Relaxed crystal structures

ZrRuPo (F-43m), relaxed in r2SCAN:
{"group": "F-43m", "cell": {"a": 6.422}, "sites": [["Zr", "4a", 0, 0, 0], ["Ru", "4c", 0.25, 0.25, 0.25], ["Po", "4b", 0.5, 0.5, 0.5]]}
